Relaxed crystal structures

Ag18RhN6Se5O18 (P1), relaxed in r2SCAN:
{"group": "P1", "cell": {"a": 11.461, "b": 8.443, "c": 8.475, "alpha": 59.82, "beta": 89.9, "gamma": 89.73}, "sites": [["Ag", "1a", 0.0024, 0.9391, 0.7995], ["Ag", "1a", 0.0001, 0.2698, 0.9324], ["Ag", "1a", 0.0022, 0.7829, 0.2591], ["Ag", "1a", 0.1647, 0.9221, 0.4648], ["Ag", "1a", 0.163, 0.4643, 0.6051], ["Ag", "1a", 0.1574, 0.6037, 0.918], ["Ag", "1a", 0.3354, 0.2709, 0.1332], ["Ag", "1a", 0.3354, 0.5891, 0.2743], ["Ag", "1a", 0.3351, 0.1284, 0.5948], ["Ag", "1a", 0.4964, 0.2532, 0.7974], ["Ag", "1a", 0.4965, 0.7902, 0.9442], ["Ag", "1a", 0.4977, 0.9386, 0.2603], ["Ag", "1a", 0.6637, 0.6115, 0.4578], ["Ag", "1a", 0.6638, 0.9135, 0.6138], ["Ag", "1a", 0.6666, 0.449, 0.9281], ["Ag", "1a", 0.8471, 0.5916, 0.1018], ["Ag", "1a", 0.8435, 0.1187, 0.2757], ["Ag", "1a", 0.8429, 0.2764, 0.5937], ["N", "1a", 0.7248, 0.6532, 0.6688], ["N", "1a", 0.2377, 0.6631, 0.6641], ["N", "1a", 0.0656, 0.0016, 0.0012], ["N", "1a", 0.5656, -0.0075, 0.0015], ["N", "1a", 0.4079, 0.3284, 0.3346], ["N", "1a", 0.9059, 0.331, 0.329], ["Rh", "1a", 0.8788, 0.6796, 0.6378], ["Se", "1a", 0.3872, 0.6622, 0.6663], ["Se", "1a", 0.2166, -0.0018, 0.0003], ["Se", "1a", 0.7164, -0.0056, -0.0036], ["Se", "1a", 0.5582, 0.3262, 0.3351], ["Se", "1a", 0.0567, 0.3287, 0.3304], ["O", "1a", 0.9582, 0.5702, 0.5261], ["O", "1a", 0.9519, 0.896, 0.5855], ["O", "1a", 0.9529, 0.5399, 0.8683], ["O", "1a", 0.4446, 0.8721, 0.5351], ["O", "1a", 0.4462, 0.531, 0.5891], ["O", "1a", 0.4431, 0.5834, 0.8762], ["O", "1a", 0.2715, 0.9229, 0.866], ["O", "1a", 0.2739, 0.2062, 0.9263], ["O", "1a", 0.2725, 0.861, 0.209], ["O", "1a", 0.7692, 0.2063, 0.8629], ["O", "1a", 0.7702, 0.8648, 0.9148], ["O", "1a", 0.7742, 0.9163, 0.205], ["O", "1a", 0.6137, 0.2453, 0.2056], ["O", "1a", 0.6158, 0.5352, 0.2551], ["O", "1a", 0.6145, 0.1935, 0.5442], ["O", "1a", 0.113, 0.5384, 0.197], ["O", "1a", 0.1135, 0.197, 0.2532], ["O", "1a", 0.1136, 0.2516, 0.5384]]}

Ag18PdN6Se5O18 (P1), relaxed in r2SCAN:
{"group": "P1", "cell": {"a": 11.433, "b": 8.492, "c": 8.474, "alpha": 59.04, "beta": 90, "gamma": 90.8}, "sites": [["Ag", "1a", 0.0024, 0.9391, 0.7995], ["Ag", "1a", 0.0046, 0.2503, 0.9492], ["Ag", "1a", -0.0022, 0.7719, 0.2805], ["Ag", "1a", 0.1586, 0.9137, 0.4769], ["Ag", "1a", 0.1512, 0.4686, 0.6116], ["Ag", "1a", 0.1654, 0.6081, 0.9272], ["Ag", "1a", 0.3381, 0.2641, 0.1367], ["Ag", "1a", 0.34, 0.5823, 0.2807], ["Ag", "1a", 0.3382, 0.1229, 0.5996], ["Ag", "1a", 0.4983, 0.2564, 0.7955], ["Ag", "1a", 0.4973, 0.7919, 0.9444], ["Ag", "1a", 0.4999, 0.939, 0.2593], ["Ag", "1a", 0.663, 0.6137, 0.452], ["Ag", "1a", 0.666, 0.9182, 0.6152], ["Ag", "1a", 0.6659, 0.461, 0.919], ["Ag", "1a", 0.8557, 0.5967, 0.0926], ["Ag", "1a", 0.8503, 0.1025, 0.2947], ["Ag", "1a", 0.8478, 0.2886, 0.5888], ["N", "1a", 0.7173, 0.6662, 0.6548], ["N", "1a", 0.2386, 0.6589, 0.672], ["N", "1a", 0.065, -0.017, 0.0152], ["N", "1a", 0.5671, -0.0036, -0.0013], ["N", "1a", 0.4129, 0.3249, 0.3353], ["N", "1a", 0.9103, 0.3273, 0.3311], ["Pd", "1a", 0.8756, 0.658, 0.6863], ["Se", "1a", 0.3877, 0.6611, 0.6686], ["Se", "1a", 0.2167, -0.013, 0.0108], ["Se", "1a", 0.7186, -0.0007, -0.0038], ["Se", "1a", 0.5635, 0.3278, 0.3316], ["Se", "1a", 0.0619, 0.3257, 0.3376], ["O", "1a", 0.9441, 0.5567, 0.5451], ["O", "1a", 0.9614, 0.8885, 0.586], ["O", "1a", 0.9809, 0.5208, 0.8924], ["O", "1a", 0.4472, 0.8723, 0.5344], ["O", "1a", 0.4425, 0.5313, 0.5895], ["O", "1a", 0.4469, 0.5818, 0.878], ["O", "1a", 0.2714, 0.9151, 0.8745], ["O", "1a", 0.2735, 0.1977, 0.9319], ["O", "1a", 0.2743, 0.8513, 0.2191], ["O", "1a", 0.7742, 0.2124, 0.8632], ["O", "1a", 0.7711, 0.8721, 0.9138], ["O", "1a", 0.7735, 0.9164, 0.2075], ["O", "1a", 0.6193, 0.2507, 0.2007], ["O", "1a", 0.6216, 0.5388, 0.2473], ["O", "1a", 0.6209, 0.1972, 0.5416], ["O", "1a", 0.1204, 0.5371, 0.2067], ["O", "1a", 0.1193, 0.1978, 0.2596], ["O", "1a", 0.1171, 0.2477, 0.5477]]}

Ag18PdN6Se5O18 (P3), no spin, relaxed in r2SCAN:
{"group": "P3", "cell": {"a": 8.448, "c": 11.437}, "sites": [["Ag", "3d", 0.0494, 0.2578, 0.002], ["Ag", "3d", 0.7225, 0.5971, 0.3403], ["Ag", "3d", 0.3918, 0.9267, 0.6758], ["Ag", "3d", 0.746, 0.9427, 0.497], ["Ag", "3d", 0.4072, 0.2778, 0.8355], ["Ag", "3d", 0.0698, 0.6257, 0.1884], ["N", "1a", 0, 0, 0.0534], ["N", "1a", 0, 0, 0.5771], ["N", "1c", "2/3", "1/3", 0.4037], ["N", "1c", "2/3", "1/3", 0.9042], ["N", "1b", "1/3", "2/3", 0.7497], ["N", "1b", "1/3", "2/3", 0.2486], ["Pd", "1a", 0, 0, 0.2117], ["Se", "1a", 0, 0, 0.7261], ["Se", "1c", "2/3", "1/3", 0.5553], ["Se", "1c", "2/3", "1/3", 0.0556], ["Se", "1b", "1/3", "2/3", 0.9002], ["Se", "1b", "1/3", "2/3", 0.3998], ["O", "3d", 0.0879, 0.2251, 0.2992], ["O", "3d", 0.7414, 0.5424, 0.6115], ["O", "3d", 0.4144, 0.8763, 0.9573], ["O", "3d", 0.7904, 0.9212, 0.7842], ["O", "3d", 0.4557, 0.2526, 0.11], ["O", "3d", 0.1245, 0.5885, 0.457]]}

Ag18RuN6Se5O18 (P3), relaxed in r2SCAN:
{"group": "P3", "cell": {"a": 8.467, "c": 11.515}, "sites": [["Ag", "3d", 0.0539, 0.2568, 0], ["Ag", "3d", 0.0609, 0.8012, 0.5012], ["Ag", "3d", 0.0712, 0.6115, 0.1757], ["Ag", "3d", 0.0731, 0.4667, 0.672], ["Ag", "3d", 0.4065, 0.2752, 0.8356], ["Ag", "3d", 0.4075, 0.127, 0.3392], ["Ru", "1a", 0, 0, 0.2209], ["N", "1a", 0, 0, 0.0654], ["N", "1a", 0, 0, 0.5719], ["N", "1b", "1/3", "2/3", 0.2411], ["N", "1b", "1/3", "2/3", 0.7424], ["N", "1c", "2/3", "1/3", 0.406], ["N", "1c", "2/3", "1/3", 0.9046], ["Se", "1a", 0, 0, 0.7215], ["Se", "1b", "1/3", "2/3", 0.3911], ["Se", "1b", "1/3", "2/3", 0.8921], ["Se", "1c", "2/3", "1/3", 0.0546], ["Se", "1c", "2/3", "1/3", 0.5559], ["O", "3d", 0.0747, 0.8661, 0.7776], ["O", "3d", 0.0804, 0.223, 0.2869], ["O", "3d", 0.1246, 0.5334, 0.9479], ["O", "3d", 0.1251, 0.5919, 0.4472], ["O", "3d", 0.4573, 0.2578, 0.1096], ["O", "3d", 0.4583, 0.1977, 0.6114]]}

Ag18ZnN6Se5O18 (P1), relaxed in r2SCAN:
{"group": "P1", "cell": {"a": 11.196, "b": 8.483, "c": 8.463, "alpha": 60.8, "beta": 87.99, "gamma": 89.7}, "sites": [["Ag", "1a", 0.0024, 0.9391, 0.7995], ["Ag", "1a", -0.0065, 0.2451, 0.9636], ["Ag", "1a", -0.0158, 0.7749, 0.2689], ["Ag", "1a", 0.1449, 0.8919, 0.4784], ["Ag", "1a", 0.1724, 0.4417, 0.6204], ["Ag", "1a", 0.1233, 0.5951, 0.9063], ["Ag", "1a", 0.3506, 0.2628, 0.1434], ["Ag", "1a", 0.3433, 0.5845, 0.2884], ["Ag", "1a", 0.3448, 0.1258, 0.6063], ["Ag", "1a", 0.5018, 0.2545, 0.8144], ["Ag", "1a", 0.4955, 0.7857, 0.9547], ["Ag", "1a", 0.4922, 0.9322, 0.2781], ["Ag", "1a", 0.6834, 0.6066, 0.4836], ["Ag", "1a", 0.6774, 0.9254, 0.6334], ["Ag", "1a", 0.6896, 0.4465, 0.9423], ["Ag", "1a", 0.8556, 0.5851, 0.1259], ["Ag", "1a", 0.8511, 0.0863, 0.3243], ["Ag", "1a", 0.8545, 0.2654, 0.6104], ["N", "1a", 0.7078, 0.6665, 0.689], ["N", "1a", 0.2353, 0.6473, 0.6687], ["N", "1a", 0.0606, -0.0144, 0.0154], ["N", "1a", 0.5592, -0.0112, 0.0134], ["N", "1a", 0.4211, 0.3274, 0.344], ["N", "1a", 0.9158, 0.3244, 0.3367], ["Zn", "1a", 0.9018, 0.6555, 0.6725], ["Se", "1a", 0.3874, 0.6551, 0.6812], ["Se", "1a", 0.2158, -0.0142, 0.0143], ["Se", "1a", 0.7138, -0.0135, 0.0163], ["Se", "1a", 0.5745, 0.3281, 0.3476], ["Se", "1a", 0.0714, 0.3217, 0.3369], ["O", "1a", 0.8917, 0.5745, 0.4998], ["O", "1a", 0.9503, 0.9004, 0.5837], ["O", "1a", 0.9238, 0.4936, 0.9226], ["O", "1a", 0.4422, 0.8667, 0.5559], ["O", "1a", 0.4606, 0.53, 0.6036], ["O", "1a", 0.4325, 0.5803, 0.8929], ["O", "1a", 0.2737, 0.9152, 0.8749], ["O", "1a", 0.274, 0.192, 0.944], ["O", "1a", 0.2669, 0.8511, 0.2214], ["O", "1a", 0.7724, 0.1936, 0.8823], ["O", "1a", 0.7728, 0.8522, 0.9408], ["O", "1a", 0.7616, 0.9147, 0.2251], ["O", "1a", 0.6389, 0.2459, 0.2209], ["O", "1a", 0.6348, 0.5338, 0.274], ["O", "1a", 0.6252, 0.1998, 0.5576], ["O", "1a", 0.1305, 0.5268, 0.2067], ["O", "1a", 0.1315, 0.1876, 0.2637], ["O", "1a", 0.1201, 0.2438, 0.5482]]}

K2CoO4 (Pnma), relaxed in r2SCAN:
{"group": "Pnma", "cell": {"a": 7.704, "b": 5.692, "c": 10.306}, "sites": [["K", "4c", 0.6486, 0.25, 0.408], ["K", "4c", 0.9922, 0.25, 0.6952], ["Co", "4c", 0.222, 0.25, 0.4249], ["O", "4c", 0.0065, 0.25, 0.3997], ["O", "4c", 0.3119, 0.25, 0.5742], ["O", "8d", 0.3004, 0.0135, 0.3536]]}

Ag18MnN6Se5O18 (P1), relaxed in r2SCAN:
{"group": "P1", "cell": {"a": 11.467, "b": 8.436, "c": 8.428, "alpha": 60.01, "beta": 89.96, "gamma": 90.32}, "sites": [["Ag", "1a", 0.0024, 0.9391, 0.7995], ["Ag", "1a", 0.0033, 0.2564, 0.952], ["Ag", "1a", 0.0021, 0.79, 0.2699], ["Ag", "1a", 0.165, 0.9222, 0.4753], ["Ag", "1a", 0.1654, 0.4643, 0.6099], ["Ag", "1a", 0.1673, 0.6032, 0.9321], ["Ag", "1a", 0.3389, 0.2697, 0.1385], ["Ag", "1a", 0.3393, 0.5918, 0.2768], ["Ag", "1a", 0.3386, 0.1313, 0.5985], ["Ag", "1a", 0.5035, 0.2608, 0.8001], ["Ag", "1a", 0.5019, 0.794, 0.9466], ["Ag", "1a", 0.5016, 0.9419, 0.2649], ["Ag", "1a", 0.671, 0.6122, 0.4755], ["Ag", "1a", 0.6748, 0.9186, 0.6159], ["Ag", "1a", 0.6741, 0.4665, 0.9232], ["Ag", "1a", 0.8421, 0.5927, 0.1249], ["Ag", "1a", 0.8432, 0.1114, 0.2917], ["Ag", "1a", 0.842, 0.2844, 0.599], ["N", "1a", 0.7479, 0.6669, 0.6718], ["N", "1a", 0.2376, 0.6623, 0.6713], ["N", "1a", 0.0688, -0.0053, 0.0065], ["N", "1a", 0.5698, -0.001, 0.003], ["N", "1a", 0.4105, 0.3316, 0.3378], ["N", "1a", 0.9048, 0.3283, 0.3367], ["Mn", "1a", 0.8959, 0.6606, 0.6768], ["Se", "1a", 0.3879, 0.6641, 0.6714], ["Se", "1a", 0.2194, -0.0037, 0.0055], ["Se", "1a", 0.7203, -0.0035, 0.0047], ["Se", "1a", 0.561, 0.3318, 0.3377], ["Se", "1a", 0.0554, 0.3295, 0.338], ["O", "1a", 0.9485, 0.5855, 0.5371], ["O", "1a", 0.9539, 0.8733, 0.5949], ["O", "1a", 0.9509, 0.5236, 0.8871], ["O", "1a", 0.4449, 0.8741, 0.5396], ["O", "1a", 0.4445, 0.5323, 0.5936], ["O", "1a", 0.4436, 0.5868, 0.8814], ["O", "1a", 0.2751, 0.9241, 0.8686], ["O", "1a", 0.2752, 0.206, 0.9319], ["O", "1a", 0.2756, 0.8609, 0.2142], ["O", "1a", 0.7788, 0.206, 0.8763], ["O", "1a", 0.7742, 0.8653, 0.9243], ["O", "1a", 0.774, 0.9142, 0.2168], ["O", "1a", 0.6164, 0.2621, 0.1988], ["O", "1a", 0.6173, 0.5402, 0.2687], ["O", "1a", 0.6159, 0.1928, 0.5464], ["O", "1a", 0.1121, 0.5391, 0.2059], ["O", "1a", 0.1124, 0.1968, 0.2623], ["O", "1a", 0.1099, 0.2535, 0.5485]]}

Ag18MnN6Se5O18 (P1), relaxed in HSEsol:
{"group": "P1", "cell": {"a": 11.464, "b": 8.368, "c": 8.368, "alpha": 60.01, "beta": 90.26, "gamma": 90.71}, "sites": [["Ag", "1a", 0.0024, 0.9391, 0.7995], ["Ag", "1a", 0.004, 0.2546, 0.9452], ["Ag", "1a", 0.0017, 0.7946, 0.2639], ["Ag", "1a", 0.1639, 0.922, 0.4757], ["Ag", "1a", 0.1652, 0.4736, 0.6019], ["Ag", "1a", 0.1679, 0.6037, 0.9241], ["Ag", "1a", 0.3374, 0.2732, 0.1387], ["Ag", "1a", 0.3383, 0.5917, 0.2735], ["Ag", "1a", 0.3369, 0.1377, 0.5923], ["Ag", "1a", 0.5015, 0.2625, 0.8005], ["Ag", "1a", 0.4983, 0.8017, 0.9425], ["Ag", "1a", 0.4997, 0.9466, 0.2576], ["Ag", "1a", 0.668, 0.6264, 0.4711], ["Ag", "1a", 0.676, 0.9213, 0.6163], ["Ag", "1a", 0.6749, 0.4647, 0.9242], ["Ag", "1a", 0.8407, 0.595, 0.1233], ["Ag", "1a", 0.8423, 0.1184, 0.284], ["Ag", "1a", 0.842, 0.2861, 0.5911], ["N", "1a", 0.746, 0.6693, 0.6754], ["N", "1a", 0.2405, 0.6665, 0.6658], ["N", "1a", 0.0706, -0.0051, 0.0036], ["N", "1a", 0.569, 0.0035, -0.001], ["N", "1a", 0.4111, 0.335, 0.3355], ["N", "1a", 0.9059, 0.3327, 0.3297], ["Mn", "1a", 0.8944, 0.6618, 0.6741], ["Se", "1a", 0.3889, 0.6685, 0.667], ["Se", "1a", 0.2197, -0.0016, 0.0022], ["Se", "1a", 0.7179, 0.0001, -0.0011], ["Se", "1a", 0.56, 0.3353, 0.3366], ["Se", "1a", 0.0548, 0.3331, 0.3323], ["O", "1a", 0.9369, 0.5962, 0.5237], ["O", "1a", 0.9497, 0.8749, 0.5965], ["O", "1a", 0.9503, 0.52, 0.8791], ["O", "1a", 0.446, 0.8763, 0.5317], ["O", "1a", 0.4457, 0.5327, 0.5965], ["O", "1a", 0.4427, 0.5971, 0.8757], ["O", "1a", 0.2738, 0.9341, 0.86], ["O", "1a", 0.2746, 0.2064, 0.9359], ["O", "1a", 0.2755, 0.8588, 0.208], ["O", "1a", 0.776, 0.2073, 0.8652], ["O", "1a", 0.7683, 0.8632, 0.9249], ["O", "1a", 0.7718, 0.9237, 0.2087], ["O", "1a", 0.6137, 0.2694, 0.1954], ["O", "1a", 0.6166, 0.5413, 0.273], ["O", "1a", 0.6138, 0.1923, 0.5432], ["O", "1a", 0.1118, 0.54, 0.1944], ["O", "1a", 0.1103, 0.1936, 0.2663], ["O", "1a", 0.1079, 0.2659, 0.5407]]}

Ag18CuN6Se5O18 (P3), relaxed in r2SCAN:
{"group": "P3", "cell": {"a": 8.452, "c": 11.253}, "sites": [["Ag", "3d", 0.0467, 0.2541, 0], ["Ag", "3d", 0.0534, 0.8052, 0.4751], ["Ag", "3d", 0.0726, 0.4633, 0.6696], ["Ag", "3d", 0.0737, 0.6369, 0.1769], ["Ag", "3d", 0.4015, 0.1176, 0.3251], ["Ag", "3d", 0.4051, 0.2766, 0.8242], ["Cu", "1a", 0, 0, 0.2137], ["N", "1a", 0, 0, 0.0506], ["N", "1a", 0, 0, 0.563], ["N", "1b", "1/3", "2/3", 0.2373], ["N", "1b", "1/3", "2/3", 0.7458], ["N", "1c", "2/3", "1/3", 0.3865], ["N", "1c", "2/3", "1/3", 0.8911], ["Se", "1a", 0, 0, 0.7144], ["Se", "1b", "1/3", "2/3", 0.3926], ["Se", "1b", "1/3", "2/3", 0.8985], ["Se", "1c", "2/3", "1/3", 0.0448], ["Se", "1c", "2/3", "1/3", 0.541], ["O", "3d", 0.081, 0.8708, 0.7731], ["O", "3d", 0.0979, 0.2397, 0.2749], ["O", "3d", 0.1234, 0.5836, 0.4487], ["O", "3d", 0.124, 0.5373, 0.9572], ["O", "3d", 0.4552, 0.2493, 0.1003], ["O", "3d", 0.4574, 0.1985, 0.5973]]}

Ag18NiN6Se5O18 (P3), relaxed in r2SCAN:
{"group": "P3", "cell": {"a": 8.424, "c": 11.377}, "sites": [["Ag", "3d", 0.0546, 0.2535, 0], ["Ag", "3d", 0.0597, 0.8049, 0.4839], ["Ag", "3d", 0.0705, 0.627, 0.174], ["Ag", "3d", 0.0718, 0.4647, 0.6646], ["Ag", "3d", 0.4, 0.1244, 0.3257], ["Ag", "3d", 0.4045, 0.2761, 0.8262], ["Ni", "1a", 0, 0, 0.2155], ["N", "1a", 0, 0, 0.0657], ["N", "1a", 0, 0, 0.564], ["N", "1b", "1/3", "2/3", 0.2328], ["N", "1b", "1/3", "2/3", 0.7371], ["N", "1c", "2/3", "1/3", 0.3895], ["N", "1c", "2/3", "1/3", 0.8923], ["Se", "1a", 0, 0, 0.7141], ["Se", "1b", "1/3", "2/3", 0.3854], ["Se", "1b", "1/3", "2/3", 0.8885], ["Se", "1c", "2/3", "1/3", 0.0442], ["Se", "1c", "2/3", "1/3", 0.5417], ["O", "3d", 0.0803, 0.8701, 0.7723], ["O", "3d", 0.086, 0.219, 0.2791], ["O", "3d", 0.1243, 0.5298, 0.9452], ["O", "3d", 0.1236, 0.5886, 0.4415], ["O", "3d", 0.4553, 0.2523, 0.0991], ["O", "3d", 0.457, 0.1991, 0.5983]]}

Ag18FeN6Se5O18 (P3), relaxed in r2SCAN:
{"group": "P3", "cell": {"a": 8.432, "c": 11.448}, "sites": [["Ag", "3d", 0.0536, 0.2525, 0], ["Ag", "3d", 0.0617, 0.8029, 0.4915], ["Ag", "3d", 0.0705, 0.6191, 0.1697], ["Ag", "3d", 0.0724, 0.4663, 0.665], ["Ag", "3d", 0.4026, 0.1271, 0.3285], ["Ag", "3d", 0.4052, 0.2762, 0.8282], ["Fe", "1a", 0, 0, 0.2201], ["N", "1a", 0, 0, 0.0733], ["N", "1a", 0, 0, 0.5654], ["N", "1b", "1/3", "2/3", 0.2318], ["N", "1b", "1/3", "2/3", 0.7364], ["N", "1c", "2/3", "1/3", 0.3942], ["N", "1c", "2/3", "1/3", 0.8955], ["Se", "1a", 0, 0, 0.7156], ["Se", "1b", "1/3", "2/3", 0.3828], ["Se", "1b", "1/3", "2/3", 0.8871], ["Se", "1c", "2/3", "1/3", 0.0462], ["Se", "1c", "2/3", "1/3", 0.5452], ["O", "3d", 0.0784, 0.2127, 0.2775], ["O", "3d", 0.0787, 0.8688, 0.7726], ["O", "3d", 0.1239, 0.5907, 0.4387], ["O", "3d", 0.1245, 0.5289, 0.9429], ["O", "3d", 0.4558, 0.2531, 0.1016], ["O", "3d", 0.4574, 0.1979, 0.6013]]}
